Relaxed surfaces of AgS2O6F2 (P21/c)

Miller indices refer to the conventional cell with roughly a = 10.6 Å, b = 8.0 Å, c = 9.3 Å, beta = 113.7°. A slab's termination, or an adsorbate's site, needn't be the most stable one. Unless it was free, the lattice is the bulk crystal's, which may come from another functional.

A (111) slab (8 Ag, 16 F, 48 O and 16 S atoms, net moment 8 μB), relaxed in r2SCAN with the first 38 atoms held:
88
Lattice="11.8961 0 0 2.0675 12.7175 0 0 0 23.998" pbc="T T F"
O 10.075 2.666 10.089
O 4.714 8.956 10.137
O 6.852 11.227 10.124
F 1.706 8.947 10.246
O 2.022 5.938 10.589
S 7.608 12.373 10.637
O 9.967 0.342 10.747
O 5.233 6.653 10.69
S 12.543 5.614 10.946
F 6.886 8.353 10.896
O 8.983 12.004 10.936
S 5.367 8.029 11.049
S 9.785 1.703 11.143
F 8.251 1.879 11.405
O 4.902 0.435 11.648
O 3.73 3.493 11.581
O 11.114 9.923 11.553
O 11.899 6.617 11.732
F 0.781 4.357 11.868
F 1.447 1.218 12.13
O 9.222 5.139 12.35
O 4.293 11.674 12.266
O 10.395 2.082 12.417
O 5.079 8.368 12.445
F 5.873 3.695 12.593
S 4.34 3.871 12.855
S 10.825 10.263 12.949
O 7.209 6.288 13.061
F 9.307 9.939 13.102
S 3.65 12.678 13.052
O 4.158 5.232 13.251
O 10.959 11.638 13.308
S 8.584 5.918 13.361
O 2.274 12.354 13.409
F 2.59 9.345 13.752
O 4.049 2.908 13.909
O 9.34 7.065 13.874
O 11.479 9.335 13.861
O 1.976 0.915 7.337
O 9.216 7.296 7.439
O 7.388 3.712 7.566
O 2.446 9.357 8.006
F 6.531 5.899 8.05
S 2.099 1.488 8.632
S 6.723 4.445 8.584
F 11.275 7.742 8.564
O 2.611 2.832 8.736
S 9.704 7.835 8.66
O 5.34 3.987 8.81
O 12.311 10.376 8.794
O 9.446 9.229 8.942
S 1.809 10.009 9.094
F 0.633 1.596 9.192
F 5.688 0.603 9.401
O 2.749 0.609 9.637
O 2.522 11.121 9.72
O 7.446 4.624 9.842
Ag 3.681 4.845 9.794
O 11.791 5.107 9.802
Ag 10.647 11.191 9.816
Ag 9.625 4.857 9.902
O 9.415 7.007 9.859
Ag 4.693 11.18 9.873
Ag 4.499 0.718 14.096
Ag 11.499 7.112 14.125
O 6.777 11.284 14.139
O 2.334 0.467 14.196
Ag 10.443 0.729 14.204
O 6.679 0.95 14.156
Ag 5.546 7.101 14.181
O 1.774 7.17 14.278
O 11.376 4.966 14.361
F 8.437 4.971 14.597
F 1.595 3.979 14.806
S 2.487 8.283 14.904
O 6.747 9.062 15.056
O 8.785 1.588 15.188
O 3.881 7.915 15.204
O 11.514 2.742 15.262
S 6.488 10.456 15.338
S 7.402 1.129 15.414
S 12.026 4.086 15.366
F 4.917 10.55 15.434
F 9.661 12.392 15.948
O 1.85 8.934 15.992
O 6.736 1.862 16.432
O 6.976 10.996 16.559
O 12.149 4.659 16.661

A (111) slab with CO added as an adsorbate (8 Ag, 1 C, 16 F, 49 O and 16 S atoms, net moment 8 μB), relaxed in r2SCAN with the first 59 atoms held:
90
Lattice="11.8961 0 0 2.0675 12.7175 0 0 0 23.998" pbc="T T F"
O 1.972 0.914 6.086
O 9.212 7.295 6.187
O 7.388 3.702 6.318
F 6.534 5.892 6.798
O 2.446 9.356 6.756
S 6.723 4.438 7.334
F 11.274 7.74 7.307
S 2.097 1.487 7.381
S 9.703 7.834 7.406
O 2.608 2.832 7.485
O 12.31 10.375 7.544
O 5.34 3.983 7.561
O 9.445 9.228 7.689
S 1.808 10.008 7.844
F 0.632 1.593 7.944
F 5.688 0.603 8.151
O 2.749 0.608 8.384
Ag 3.681 4.843 8.544
O 2.522 11.121 8.469
O 7.447 4.619 8.592
O 11.791 5.107 8.552
O 9.416 7.006 8.607
Ag 4.693 11.179 8.622
Ag 10.646 11.189 8.566
Ag 9.626 4.855 8.651
O 10.075 2.666 8.839
O 4.714 8.956 8.887
O 6.852 11.227 8.874
F 1.706 8.947 8.996
O 2.022 5.938 9.339
O 5.233 6.653 9.44
S 7.608 12.373 9.387
O 9.967 0.342 9.497
F 6.886 8.353 9.646
S 12.543 5.614 9.696
O 8.983 12.004 9.686
S 5.367 8.029 9.799
S 9.785 1.703 9.893
F 8.251 1.879 10.155
O 3.73 3.493 10.331
O 11.114 9.923 10.303
O 4.902 0.435 10.398
O 11.899 6.617 10.482
F 0.781 4.357 10.618
F 1.447 1.218 10.88
O 4.293 11.674 11.016
O 9.222 5.139 11.1
O 10.395 2.082 11.167
O 5.079 8.368 11.195
F 5.873 3.695 11.343
S 4.34 3.871 11.605
S 10.825 10.263 11.699
O 7.209 6.288 11.811
S 3.65 12.678 11.802
F 9.307 9.939 11.852
O 4.158 5.232 12.001
S 8.584 5.918 12.111
O 10.959 11.638 12.058
O 2.274 12.354 12.159
O 4.077 2.889 12.648
O 9.339 7.05 12.637
O 11.474 9.342 12.631
F 2.831 9.311 12.837
Ag 4.485 0.687 12.851
O 6.639 0.868 12.943
Ag 11.522 7.148 12.881
O 6.697 11.235 12.875
O 2.331 0.465 12.951
Ag 10.444 0.888 12.953
Ag 5.571 7.068 12.956
O 11.452 5.027 13.109
O 1.82 7.177 13.092
F 8.431 4.965 13.341
O 8.675 2.016 13.588
F 1.68 4.156 13.741
O 6.795 9.002 13.778
S 2.585 8.154 13.86
S 7.331 1.601 14.005
O 11.618 2.87 14.132
S 6.601 10.401 14.096
S 12.075 4.234 14.205
O 3.948 7.67 14.153
F 5.063 10.501 14.447
O 6.588 2.613 14.67
C 12.665 12.519 14.766
O 1.953 8.738 14.989
F 7.628 0.484 15.074
O 7.285 10.922 15.228
O 12.095 4.891 15.465
O 12.761 11.932 15.714

A (111) slab with CO added as an adsorbate (8 Ag, 1 C, 16 F, 49 O and 16 S atoms, net moment 6 μB), relaxed in r2SCAN with the first 59 atoms held:
90
Lattice="11.8961 0 0 2.0675 12.7175 0 0 0 23.998" pbc="T T F"
O 1.972 0.914 6.086
O 9.212 7.295 6.187
O 7.388 3.702 6.318
F 6.534 5.892 6.798
O 2.446 9.356 6.756
S 6.723 4.438 7.334
F 11.274 7.74 7.307
S 2.097 1.487 7.381
S 9.703 7.834 7.406
O 2.608 2.832 7.485
O 12.31 10.375 7.544
O 5.34 3.983 7.561
O 9.445 9.228 7.689
S 1.808 10.008 7.844
F 0.632 1.593 7.944
F 5.688 0.603 8.151
O 2.749 0.608 8.384
Ag 3.681 4.843 8.544
O 2.522 11.121 8.469
O 7.447 4.619 8.592
O 11.791 5.107 8.552
O 9.416 7.006 8.607
Ag 4.693 11.179 8.622
Ag 10.646 11.189 8.566
Ag 9.626 4.855 8.651
O 10.075 2.666 8.839
O 4.714 8.956 8.887
O 6.852 11.227 8.874
F 1.706 8.947 8.996
O 2.022 5.938 9.339
O 5.233 6.653 9.44
S 7.608 12.373 9.387
O 9.967 0.342 9.497
F 6.886 8.353 9.646
S 12.543 5.614 9.696
O 8.983 12.004 9.686
S 5.367 8.029 9.799
S 9.785 1.703 9.893
F 8.251 1.879 10.155
O 3.73 3.493 10.331
O 11.114 9.923 10.303
O 4.902 0.435 10.398
O 11.899 6.617 10.482
F 0.781 4.357 10.618
F 1.447 1.218 10.88
O 4.293 11.674 11.016
O 9.222 5.139 11.1
O 10.395 2.082 11.167
O 5.079 8.368 11.195
F 5.873 3.695 11.343
S 4.34 3.871 11.605
S 10.825 10.263 11.699
O 7.209 6.288 11.811
S 3.65 12.678 11.802
F 9.307 9.939 11.852
O 4.158 5.232 12.001
S 8.584 5.918 12.111
O 10.959 11.638 12.058
O 2.274 12.354 12.159
O 11.478 9.344 12.632
O 4.083 2.896 12.657
O 9.356 7.038 12.65
O 2.329 0.472 12.947
Ag 4.493 0.7 12.875
Ag 10.441 0.75 12.945
O 6.665 0.891 12.936
Ag 5.387 7.088 12.927
Ag 11.583 7.145 12.859
O 1.969 7.155 12.991
O 11.534 5.021 13.078
O 6.634 11.263 13.058
F 3.092 9.265 13.186
F 8.442 4.948 13.339
S 3.117 7.758 13.667
O 8.767 1.629 13.904
F 1.661 4.103 13.931
O 11.563 2.809 14.002
O 6.406 9.098 14.079
S 7.408 1.131 14.174
S 12.004 4.165 14.198
S 6.434 10.522 14.329
F 4.935 10.867 14.688
F 9.737 12.414 14.737
O 5.943 6.294 15.091
O 3.163 7.786 15.098
O 6.731 1.859 15.188
O 7.202 10.994 15.427
O 11.863 4.754 15.485
C 5.972 6.967 16.051
O 6.008 7.603 17.009

A (111) slab (8 Ag, 16 F, 48 O and 16 S atoms, net moment 8 μB), relaxed in r2SCAN with the first 59 atoms held:
88
Lattice="11.8961 0 0 2.0675 12.7175 0 0 0 23.998" pbc="T T F"
O 1.972 0.914 6.086
O 9.212 7.295 6.187
O 7.388 3.702 6.318
F 6.534 5.892 6.798
O 2.446 9.356 6.756
S 6.723 4.438 7.334
F 11.274 7.74 7.307
S 2.097 1.487 7.381
S 9.703 7.834 7.406
O 2.608 2.832 7.485
O 12.31 10.375 7.544
O 5.34 3.983 7.561
O 9.445 9.228 7.689
S 1.808 10.008 7.844
F 0.632 1.593 7.944
F 5.688 0.603 8.151
O 2.749 0.608 8.384
Ag 3.681 4.843 8.544
O 2.522 11.121 8.469
O 7.447 4.619 8.592
O 11.791 5.107 8.552
O 9.416 7.006 8.607
Ag 4.693 11.179 8.622
Ag 10.646 11.189 8.566
Ag 9.626 4.855 8.651
O 10.075 2.666 8.839
O 4.714 8.956 8.887
O 6.852 11.227 8.874
F 1.706 8.947 8.996
O 2.022 5.938 9.339
O 5.233 6.653 9.44
S 7.608 12.373 9.387
O 9.967 0.342 9.497
F 6.886 8.353 9.646
S 12.543 5.614 9.696
O 8.983 12.004 9.686
S 5.367 8.029 9.799
S 9.785 1.703 9.893
F 8.251 1.879 10.155
O 3.73 3.493 10.331
O 11.114 9.923 10.303
O 4.902 0.435 10.398
O 11.899 6.617 10.482
F 0.781 4.357 10.618
F 1.447 1.218 10.88
O 4.293 11.674 11.016
O 9.222 5.139 11.1
O 10.395 2.082 11.167
O 5.079 8.368 11.195
F 5.873 3.695 11.343
S 4.34 3.871 11.605
S 10.825 10.263 11.699
O 7.209 6.288 11.811
S 3.65 12.678 11.802
F 9.307 9.939 11.852
O 4.158 5.232 12.001
S 8.584 5.918 12.111
O 10.959 11.638 12.058
O 2.274 12.354 12.159
O 9.339 7.046 12.646
O 11.471 9.336 12.625
O 4.089 2.889 12.652
Ag 4.501 0.687 12.846
F 2.75 9.23 12.846
O 2.334 0.464 12.948
O 6.677 0.902 12.906
Ag 11.514 7.102 12.889
O 6.742 11.242 12.892
Ag 10.439 0.726 12.952
Ag 5.56 7.056 12.951
O 11.372 4.954 13.119
O 1.795 7.073 13.1
F 8.423 4.956 13.337
F 1.588 3.93 13.496
O 6.749 9.008 13.787
O 8.774 1.582 13.928
S 2.544 8.067 13.869
O 11.501 2.731 14.022
S 12.041 4.067 14.105
O 3.92 7.614 14.147
S 6.487 10.4 14.088
S 7.397 1.11 14.162
F 4.917 10.472 14.22
F 9.676 12.383 14.715
O 1.902 8.621 15.006
O 6.721 1.847 15.169
O 6.999 10.928 15.303
O 12.217 4.641 15.392

A (100) slab (8 Ag, 16 F, 48 O and 16 S atoms, net moment 8 μB), relaxed in r2SCAN+rVV10 with the first 48 atoms held:
88
Lattice="7.7132 0 0 0 8.8621 0 0 0 33.4779" pbc="T T F"
O 5.354 1.187 11.705
O 6.216 5.618 11.705
O 2.48 2.089 12.431
O 1.377 6.521 12.431
S 5.929 0.8 12.953
O 5.101 3.879 12.976
S 5.64 5.231 12.953
O 6.468 8.31 12.976
F 7.18 1.715 13.136
F 4.39 6.146 13.136
O 5.129 1.069 14.152
O 6.44 5.5 14.152
Ag 3.857 2.778 14.404
Ag 0 7.209 14.404
O 1.273 0.057 14.655
O 2.584 4.488 14.655
F 0.534 3.841 15.671
F 3.323 8.272 15.671
O 2.612 1.677 15.831
O 1.245 6.108 15.831
S 2.073 0.325 15.854
S 1.784 4.757 15.854
O 5.234 3.467 16.376
O 6.336 7.898 16.376
O 2.359 4.369 17.102
O 1.498 8.8 17.102
O 6.859 2.154 17.594
S 5.6 2.889 17.631
O 4.711 6.585 17.594
S 5.97 7.32 17.631
F 4.53 1.788 17.938
F 7.04 6.22 17.938
O 5.511 3.782 18.786
O 6.058 8.213 18.786
Ag 0 0.75 18.992
Ag 3.857 5.181 18.992
O 1.655 2.15 19.198
O 2.202 6.581 19.198
F 0.673 4.143 20.046
F 3.184 8.574 20.046
S 1.743 3.042 20.352
O 3.002 3.777 20.389
S 2.113 7.473 20.352
O 0.855 8.209 20.389
O 6.216 1.562 20.882
O 5.354 5.993 20.882
O 1.377 2.465 21.607
O 2.48 6.896 21.607
O 6.804 2.805 7.341
O 4.766 7.236 7.341
O 4.939 1.61 8.365
O 6.631 6.041 8.365
S 6.198 2.337 8.534
S 5.371 6.768 8.534
F 7.169 1.26 9.134
F 4.401 5.691 9.134
O 6.079 3.317 9.629
O 5.491 7.748 9.629
Ag 3.949 0.362 9.822
Ag 7.621 4.793 9.822
O 2.358 1.832 9.996
O 1.499 6.263 9.996
F 3.188 3.842 10.952
F 0.669 8.273 10.952
O 0.87 3.362 11.146
O 2.987 7.793 11.146
S 2.158 2.683 11.169
S 1.699 7.114 11.169
S 5.644 1.214 22.144
S 5.926 5.645 22.144
O 6.471 4.295 22.205
O 5.099 8.726 22.205
F 4.393 2.133 22.303
F 7.177 6.564 22.303
O 6.443 1.514 23.335
O 5.127 5.945 23.335
Ag 0.07 3.196 23.555
Ag 3.787 7.627 23.555
O 2.425 0.422 23.724
O 1.432 4.853 23.724
S 1.823 0.761 25.027
O 1.239 2.104 24.994
S 2.034 5.193 25.027
O 2.617 6.535 24.994
F 3.286 4.258 25.09
F 0.57 8.689 25.09
O 2.612 0.485 26.17
O 1.245 4.916 26.17

A (100) slab (8 Ag, 16 F, 48 O and 16 S atoms, net moment 8 μB), relaxed in r2SCAN+rVV10:
88
Lattice="7.7132 0 0 0 8.8621 0 0 0 32.7524" pbc="T T F"
O 1.804 3.911 7.202
O 2.838 0.437 7.587
O 2.905 5.996 7.771
Ag 0.265 2.838 8.092
F 0.842 8.159 8.243
S 2.432 4.755 8.265
F 3.711 3.913 8.62
S 2.041 0.183 8.732
O 6.157 2.187 8.93
O 1.34 1.375 9.282
O 5.57 8.119 9.263
O 1.634 4.714 9.472
O 2.597 8.299 9.838
F 4.716 6.041 10.114
S 5.831 2.372 10.337
O 7.015 6.575 10.434
S 5.702 7.225 10.355
O 4.497 1.929 10.647
O 6.143 3.684 10.866
F 6.787 1.406 11.101
Ag 0.053 4.949 11.608
O 5.286 7.731 11.675
Ag 3.665 0.261 11.855
O 2.014 1.635 12.075
O 1.718 6.235 12.118
F 3.047 3.671 12.756
O 0.688 3.425 12.994
F 0.508 8.082 12.998
S 1.919 2.651 13.121
S 1.655 7.064 13.323
O 2.839 7.899 13.466
O 6.173 5.491 13.609
O 5.14 1.168 13.699
O 2.195 2.209 14.451
O 1.257 6.391 14.519
S 5.729 0.781 14.942
O 4.98 3.824 14.908
S 5.565 5.157 14.856
F 4.334 6.106 14.994
O 6.247 8.286 14.98
F 6.996 1.68 15.092
O 4.945 1.08 16.145
O 6.348 5.433 16.065
Ag 3.686 2.801 16.366
Ag 7.543 7.186 16.386
O 1.089 0.045 16.607
O 2.491 4.554 16.688
F 3.139 8.307 17.661
S 1.872 0.344 17.811
O 2.39 1.702 17.773
F 0.477 3.882 17.759
O 1.124 6.163 17.845
S 1.708 4.831 17.896
O 5.114 3.597 18.234
O 6.052 7.778 18.302
O 2.316 4.497 19.144
O 1.283 8.819 19.054
O 6.695 2.089 19.286
S 5.512 2.923 19.43
S 5.776 7.336 19.631
F 4.365 1.906 19.754
O 4.544 6.562 19.758
F 6.903 6.316 19.997
O 5.575 3.753 20.634
O 5.87 8.352 20.677
Ag 7.521 0.864 20.898
O 1.43 2.257 21.078
Ag 3.91 5.038 21.145
F 2.93 8.581 21.652
O 2.287 6.303 21.886
O 0.64 8.058 22.106
O 3.158 3.413 22.319
S 1.846 2.762 22.397
S 1.974 7.616 22.415
F 0.859 3.946 22.638
O 6.454 1.689 22.915
O 5.491 5.274 23.28
O 1.713 1.868 23.489
O 5.197 8.612 23.47
O 2.301 7.801 23.823
S 5.897 0.942 24.021
F 7.568 6.074 24.133
F 4.699 1.829 24.51
S 6.288 5.232 24.487
Ag 4.122 7.149 24.66
O 6.762 3.991 24.981
O 6.695 0.688 25.166
O 5.661 6.076 25.551

A (100) slab (12 Ag, 24 F, 72 O and 24 S atoms, net moment 12 μB), relaxed in r2SCAN+rVV10 with the first 56 atoms held:
132
Lattice="7.7132 0 0 0 8.8621 0 0 0 42.6541" pbc="T T F"
O 2.612 1.677 15.831
O 1.245 6.108 15.831
S 2.073 0.325 15.854
S 1.784 4.757 15.854
O 5.234 3.467 16.376
O 6.336 7.898 16.376
O 2.359 4.369 17.102
O 1.498 8.8 17.102
O 6.859 2.154 17.594
S 5.6 2.889 17.631
O 4.711 6.585 17.594
S 5.97 7.32 17.631
F 4.53 1.788 17.938
F 7.04 6.22 17.938
O 5.511 3.782 18.786
O 6.058 8.213 18.786
Ag 0 0.75 18.992
Ag 3.857 5.181 18.992
O 1.655 2.15 19.198
O 2.202 6.581 19.198
F 0.673 4.143 20.046
F 3.184 8.574 20.046
S 1.743 3.042 20.352
O 3.002 3.777 20.389
S 2.113 7.473 20.352
O 0.855 8.209 20.389
O 6.216 1.562 20.882
O 5.354 5.993 20.882
O 1.377 2.465 21.607
O 2.48 6.896 21.607
S 5.64 1.175 22.13
S 5.929 5.606 22.13
O 6.468 4.254 22.153
O 5.101 8.686 22.153
F 4.39 2.09 22.312
F 7.18 6.521 22.312
O 6.44 1.444 23.328
O 5.129 5.875 23.328
Ag 0 3.153 23.58
Ag 3.857 7.584 23.58
O 2.584 0.432 23.831
O 1.273 4.863 23.831
F 3.323 4.216 24.847
F 0.534 8.647 24.847
S 1.784 0.701 25.03
O 1.245 2.052 25.007
S 2.073 5.132 25.03
O 2.612 6.483 25.007
O 6.336 3.842 25.552
O 5.234 8.273 25.552
O 2.359 0.313 26.278
O 1.498 4.744 26.278
O 4.711 2.529 26.77
S 5.97 3.264 26.808
O 6.859 6.96 26.77
S 5.6 7.695 26.808
O 6.857 2.837 7.362
O 4.713 7.268 7.362
O 4.974 1.636 8.345
O 6.596 6.068 8.345
S 6.226 2.368 8.542
S 5.344 6.799 8.542
F 7.185 1.295 9.164
F 4.385 5.726 9.164
O 6.079 3.35 9.631
O 5.491 7.781 9.631
Ag 3.959 0.412 9.804
Ag 7.611 4.843 9.804
O 2.387 1.905 9.936
O 1.47 6.336 9.936
F 3.2 3.9 10.94
F 0.657 8.331 10.94
S 2.173 2.732 11.125
O 0.883 3.407 11.107
S 1.684 7.164 11.125
O 2.974 7.838 11.107
O 5.334 1.185 11.743
O 6.236 5.616 11.743
O 2.491 2.112 12.373
O 1.366 6.543 12.373
S 5.931 0.8 12.981
O 5.116 3.873 13.003
S 5.639 5.231 12.981
O 6.454 8.304 13.003
F 7.193 1.703 13.129
F 4.377 6.134 13.129
O 5.155 1.086 14.19
O 6.415 5.517 14.19
Ag 3.848 2.774 14.402
Ag 0.009 7.205 14.402
O 1.277 0.056 14.653
O 2.579 4.487 14.653
F 0.532 3.842 15.673
F 3.325 8.274 15.673
F 7.04 2.164 27.115
F 4.529 6.596 27.115
O 6.055 4.156 27.963
O 5.515 8.587 27.963
Ag 3.865 1.126 28.17
Ag 7.705 5.557 28.17
O 2.213 2.53 28.334
O 1.644 6.961 28.334
F 0.673 0.078 29.232
F 3.184 4.509 29.232
S 2.111 3.401 29.504
O 0.852 4.133 29.544
S 1.746 7.832 29.504
O 3.005 8.564 29.544
O 5.353 1.91 30.123
O 6.217 6.341 30.123
O 2.47 2.793 30.746
O 1.387 7.224 30.746
O 6.477 0.2 31.424
S 5.935 1.55 31.376
O 5.093 4.631 31.424
S 5.635 5.981 31.376
F 7.19 2.465 31.534
F 4.38 6.897 31.534
O 5.142 1.847 32.573
O 6.428 6.279 32.573
Ag 3.765 3.505 32.733
Ag 0.092 7.936 32.733
O 1.493 0.701 32.87
O 2.363 5.132 32.87
S 2.017 1.075 34.198
O 2.588 2.422 34.171
S 1.839 5.506 34.198
O 1.269 6.853 34.171
F 3.273 0.158 34.353
F 0.583 4.589 34.353
O 1.164 0.812 35.298
O 2.693 5.243 35.298

A (31-1) slab (16 Ag, 32 F, 96 O and 32 S atoms, net moment 16 μB), relaxed in r2SCAN+rVV10:
176
Lattice="11.7486 0 0 5.2464 17.4067 0 0 0 28.2767" pbc="T T F"
F 10.452 3.343 6.946
O 6.137 13.888 8.006
O 9.159 4.868 8.259
O 10.311 8.449 8.278
S 10.3 3.988 8.352
O 8.491 13.258 8.384
O 2.499 6.258 8.516
O 10.325 10.845 8.509
O 11.584 4.575 8.621
O 10.761 15.62 8.576
O 1.139 1.751 8.739
F 8.304 9.626 8.827
S 7.142 13.393 8.891
O 5.568 16.901 8.94
F 7.915 17.348 8.976
S 9.858 9.542 9.062
O 9.977 2.839 9.23
S 1.255 0.441 9.442
Ag 7.887 3.116 9.523
O 5.784 3.271 9.468
O 6.715 12.155 9.589
O 14.275 12.293 9.643
Ag 1.607 3.554 9.711
F 12.392 7.175 9.735
F 13.079 10.238 9.716
Ag 4.627 12.159 9.718
Ag 10.22 12.586 9.665
S 2.079 6.582 9.836
F 7.266 14.434 10.046
S 10.872 15.601 9.991
O 4.771 9.907 10.144
O 3.597 2.696 10.273
F 12.398 15.378 10.307
O 7.898 1.062 10.389
F 5.774 7.788 10.373
O 2.837 7.655 10.475
O 9.999 9.494 10.496
S 13.41 11.518 10.553
S 4.926 3.118 10.657
O 1.906 5.423 10.728
O 10.229 14.48 10.686
O 10.565 16.873 10.652
O 12.133 12.165 10.753
O 1.398 0.597 10.868
S 5.557 9.147 11.089
F 4.739 4.585 11.156
O 6.884 9.663 11.343
O 10.018 0.378 11.36
O 7.709 4.563 11.365
O 11.818 3.147 11.53
O 8.175 6.9 11.53
S 8.629 0.712 11.589
O 8.72 12.112 11.601
O 5.525 2.415 11.75
F 9.934 5.313 11.74
O 14.068 11.047 11.733
O 4.943 13.028 11.79
O 5.151 15.429 11.871
S 8.429 5.568 12.104
F 14.795 14.383 12.249
O 4.854 8.801 12.323
F 8.683 2.033 12.429
Ag 2.714 8.599 12.428
Ag 8.651 8.757 12.427
O 13.168 17.176 12.437
O 12.336 8.399 12.546
S 4.588 14.234 12.507
Ag 10.99 17.403 12.687
F 7.998 15.421 12.777
Ag 16.881 17.379 12.782
F 2.009 2.803 12.892
S 12.216 3.088 12.904
S 8.65 11.904 13.012
O 3.61 0.216 13.055
O 3.068 6.305 13.354
F 7.131 11.955 13.368
O 8.371 5.48 13.531
O 9.067 10.58 13.479
O 11.347 15.039 13.525
O 12.104 4.359 13.602
O 10.258 7.75 13.567
O 11.656 1.971 13.662
S 11.639 8.13 13.81
F 12.14 12.815 13.795
O 9.238 12.967 13.806
S 8.151 16.587 13.81
O 4.751 14.169 13.926
O 6.777 16.965 14.123
O 5.154 5.386 14.154
O 7.18 8.182 14.35
S 3.78 5.763 14.466
O 14.442 9.384 14.47
F 11.539 9.536 14.482
S 12.041 14.221 14.466
O 6.777 2.973 14.615
O 6.329 0.585 14.674
O 13.422 14.601 14.709
O 15.309 16.871 14.746
O 12.333 7.312 14.752
O 14.613 11.771 14.797
F 4.8 10.396 14.909
O 8.863 16.045 14.923
O 3.074 4.728 15.222
S 3.281 10.447 15.264
S 6.217 1.856 15.373
F 4.676 2.141 15.384
Ag 6.799 4.972 15.495
F 3.933 6.93 15.499
Ag 12.69 4.948 15.59
O 11.344 13.952 15.731
F 9.75 2.911 15.848
O 10.512 5.174 15.84
S 7.344 8.117 15.769
Ag 15.029 13.594 15.849
Ag 9.218 13.752 15.849
F 8.885 7.968 16.028
O 7.077 13.549 15.954
S 15.251 16.783 16.172
O 6.78 6.922 16.405
O 1.16 2.529 16.527
O 6.988 9.323 16.487
O 9.612 11.304 16.544
F 13.746 17.038 16.537
O 6.615 1.797 16.747
S 9.804 4.232 16.688
O 3.211 10.239 16.676
O 15.504 15.45 16.746
O 10.724 0.382 16.912
O 8.415 4.566 16.917
O 5.047 12.688 16.934
F 1.946 0.359 17.121
S 6.374 13.203 17.188
O 5.287 4.347 17.409
O 11.547 10.185 17.523
O 10.025 16.928 17.549
S 1.758 1.826 17.619
O 13.115 5.478 17.625
O 13.45 7.871 17.591
S 10.27 10.833 17.723
O 13.681 12.856 17.78
O 9.094 14.696 17.801
O 10.535 3.882 17.888
F 6.157 14.563 17.904
O 3.087 2.248 18.003
F 11.282 6.972 17.969
O 7.16 12.444 18.132
F 4.665 7.917 18.231
S 12.808 6.75 18.286
S 9.852 15.769 18.441
F 11.288 15.175 18.542
Ag 5.078 1.391 18.566
Ag 13.46 9.765 18.612
O 9.405 10.058 18.634
Ag 7.304 10.191 18.559
F 10.601 12.113 18.56
O 5.216 10.195 18.688
O 0.901 1.673 18.809
Ag 10.547 1.828 18.753
S 5.43 4.503 18.834
O 8.456 2.105 19.047
S 13.821 12.809 19.215
F 4.016 5.002 19.3
O 6.363 5.45 19.337
S 4.79 8.958 19.386
F 15.376 12.725 19.45
O 5.546 3.193 19.537
O 6.849 0.369 19.655
O 12.919 6.731 19.701
O 13.355 11.506 19.767
O 9.432 16.092 19.761
S 8.134 0.956 19.924
O 3.44 9.092 19.893
O 9.274 0.076 20.017
O 13.368 13.902 19.999
O 5.794 8.463 20.27
F 7.981 1.601 21.331

A (210) slab (12 Ag, 24 F, 72 O and 24 S atoms, net moment 7.8 μB), relaxed in r2SCAN+rVV10 with the first 46 atoms held:
132
Lattice="8.8621 0 0 -4.056 17.9492 0 0 0 26.2296" pbc="T T F"
Ag 4.806 4.691 11.143
Ag -1.653 13.666 11.143
O 1.187 7.685 11.562
O 3.467 16.805 11.571
O 5.618 6.944 12.002
O 0.057 12.701 12.01
O -0.964 15.858 12.135
O 6.206 3.374 12.166
F 6.146 9.245 12.298
O 1.775 2.904 12.446
F -0.663 4.652 12.393
O -2.277 17.877 12.351
O 3.879 8.552 12.525
F 3.841 13.855 12.505
F 5.844 0.259 12.553
O 4.488 11.574 12.68
O 3.402 4.671 12.781
S 5.231 8.077 12.78
S 2.889 17.132 12.837
S 0.8 7.828 12.928
O -2.754 13.326 13.006
S -1.542 16.814 13.026
Ag 0.375 1.377 13.115
Ag 2.778 10.351 13.115
S 7.098 3.888 13.203
O -0.552 7.377 13.224
S 4.757 12.874 13.301
S 2.667 3.57 13.393
S 0.325 12.626 13.449
O 2.154 16.031 13.448
O 1.069 9.129 13.549
F 3.768 2.494 13.677
F 1.715 6.847 13.724
O 1.677 12.151 13.705
F -2.643 16.051 13.837
O 3.782 17.798 13.784
O 7.833 2.826 13.879
F -0.59 11.458 13.931
O 6.521 4.845 14.095
O -0.649 17.328 14.063
O 5.5 8.002 14.219
O -0.062 13.758 14.228
O 2.089 3.897 14.659
O 4.369 13.018 14.668
Ag 7.209 7.037 15.086
Ag 0.75 16.011 15.086
Ag 2.828 2.634 7.544
O 1.082 14.59 7.595
O -1.338 5.946 7.71
O 2.627 4.821 7.846
O 5.688 13.557 8.035
O 4.195 0.877 8.066
O 6.495 9.734 8.31
F -2.628 15.873 8.329
O 1.578 6.847 8.46
O 1.644 9.623 8.525
F -0.748 11.475 8.453
O 3.96 15.199 8.474
F 8.01 2.568 8.617
O 3.416 11.211 8.623
O 8.616 0.267 8.747
F 5.68 7.058 8.762
S 5.305 14.697 8.782
S 2.245 5.642 8.966
S 6.923 6.145 8.979
S 0.812 14.554 8.986
O 1.374 1.979 9.205
Ag 2.913 16.92 9.201
Ag 0.331 8.278 9.304
S -1.711 10.552 9.264
O -0.543 14.147 9.342
S 4.576 1.193 9.431
S 0.02 1.542 9.432
S 2.705 10.255 9.391
O 6.371 4.961 9.625
F 3.678 9.044 9.621
F 1.705 13.428 9.601
F 1.114 4.863 9.705
O 5.926 0.768 9.78
O 4.287 2.543 9.848
O 1.213 15.748 9.755
O -1.118 6.916 9.949
O 3.244 5.884 9.977
O -0.735 9.787 10.133
O -2.449 11.418 10.134
O 5.512 14.651 10.239
F 3.664 0.29 10.313
O 2.213 10.581 10.695
O 8.403 1.645 10.776
O 1.171 1.136 15.492
O 3.408 10.199 15.57
F 6.059 2.571 16.049
O 0.102 6.055 15.991
O -1.103 9.245 16.111
O 2.221 14.799 16.138
O 5.482 0.276 16.224
O -2.475 11.24 16.166
O -2.259 14.225 16.326
F 4.184 16.121 16.308
O 3.792 1.903 16.379
F 3.799 7.041 16.378
O 4.392 4.747 16.497
F 1.572 11.308 16.628
S 5.187 1.536 16.833
O -0.561 15.873 16.796
S 0.748 1.148 16.86
O 6.054 6.442 16.854
S -1.924 10.119 16.918
S 2.896 10.487 16.875
Ag 2.777 3.543 17.034
Ag 5.126 12.818 16.962
O 8.247 0.925 17.192
S 4.692 6.036 17.17
S 3.104 15.369 17.167
F 5.675 9.249 17.272
S -1.293 14.723 17.323
S 0.278 5.701 17.393
F -0.219 13.579 17.364
F 1.566 0.01 17.54
O 1.224 2.364 17.611
F -0.659 4.487 17.61
O 1.623 5.196 17.682
O 2.461 9.356 17.665
O 3.706 11.4 17.689
O 3.882 14.315 17.831
O 2.54 16.309 18.061
O 5.416 1.783 18.208
O -1.364 10.462 18.207
O -0.142 6.678 18.358
Ag 0.391 8.926 18.378
O 4.319 6.123 18.533
O -1.781 14.864 18.647
